Relaxed surfaces of InMg2Rh3 (P-3m1)

Miller indices refer to the conventional cell with roughly a = 4.4 Å, c = 5.4 Å. A slab's termination, or an adsorbate's site, needn't be the most stable one. Unless it was free, the lattice is the bulk crystal's, which may come from another functional.

A (11-20) slab (4 In, 8 Mg and 12 Rh atoms), relaxed in RPBE:
24
Lattice="5.518 0 0 0 7.8152 0 0 0 21.1082" pbc="T T F"
In 0 0 7.035
Mg 3.665 2.608 7.103
Mg 1.853 5.207 7.103
Rh 2.759 0 7.324
Rh 0.919 2.575 7.305
Rh 4.599 5.24 7.305
Rh 4.593 1.29 9.381
Rh 2.759 3.908 9.363
Rh 0.925 6.525 9.381
Mg 1.865 1.308 9.486
In 0 3.908 9.478
Mg 3.653 6.507 9.486
In 0 0 11.63
Mg 3.653 2.6 11.623
Mg 1.865 5.215 11.623
Rh 2.759 0 11.745
Rh 0.925 2.617 11.727
Rh 4.593 5.198 11.727
Rh 4.599 1.332 13.803
Rh 2.759 3.908 13.784
Rh 0.919 6.483 13.803
Mg 1.853 1.3 14.005
Mg 3.665 6.515 14.005
In 0 3.908 14.073

A (11-20) slab with CO added as an adsorbate (1 C, 4 In, 8 Mg, 1 O and 12 Rh atoms), relaxed in RPBE with the first 12 atoms held:
26
Lattice="5.518 0 0 0 7.8152 0 0 0 21.1082" pbc="T T F"
In 0 0 5.785
Mg 3.665 2.608 5.853
Mg 1.853 5.207 5.853
Rh 2.759 0 6.074
Rh 0.919 2.575 6.055
Rh 4.599 5.24 6.055
Rh 4.593 1.29 8.131
Rh 2.759 3.908 8.113
Rh 0.925 6.525 8.131
Mg 1.865 1.308 8.236
In 0 3.908 8.228
Mg 3.653 6.507 8.236
In 0.007 0.001 10.392
Mg 3.658 2.606 10.359
Mg 1.876 5.217 10.387
Rh 0.931 2.617 10.463
Rh 4.618 5.228 10.497
Rh 2.761 7.809 10.491
Rh 4.567 1.355 12.544
Rh 2.758 3.851 12.527
Mg 1.826 1.285 12.745
In 0.002 3.905 12.805
Rh 0.841 6.531 12.781
Mg 3.598 6.498 12.77
C 1.013 6.741 14.617
O 1.082 6.849 15.779

A (11-20) slab with CO added as an adsorbate (1 C, 4 In, 8 Mg, 1 O and 12 Rh atoms), relaxed in RPBE with the first 12 atoms held:
26
Lattice="5.518 0 0 0 7.8152 0 0 0 21.1082" pbc="T T F"
In 0 0 5.785
Mg 3.665 2.608 5.853
Mg 1.853 5.207 5.853
Rh 2.759 0 6.074
Rh 0.919 2.575 6.055
Rh 4.599 5.24 6.055
Rh 4.593 1.29 8.131
Rh 2.759 3.908 8.113
Rh 0.925 6.525 8.131
Mg 1.865 1.308 8.236
In 0 3.908 8.228
Mg 3.653 6.507 8.236
In 0 0 10.374
Mg 3.663 2.599 10.37
Mg 1.855 5.216 10.37
Rh 2.759 0 10.5
Rh 0.929 2.614 10.485
Rh 4.589 5.201 10.485
Rh 2.759 3.908 12.529
Rh 4.72 1.221 12.697
Rh 0.798 6.595 12.697
Mg 1.961 1.34 12.761
In 0 3.908 12.831
Mg 3.557 6.475 12.761
C 0 0 14.09
O 0 0 15.286
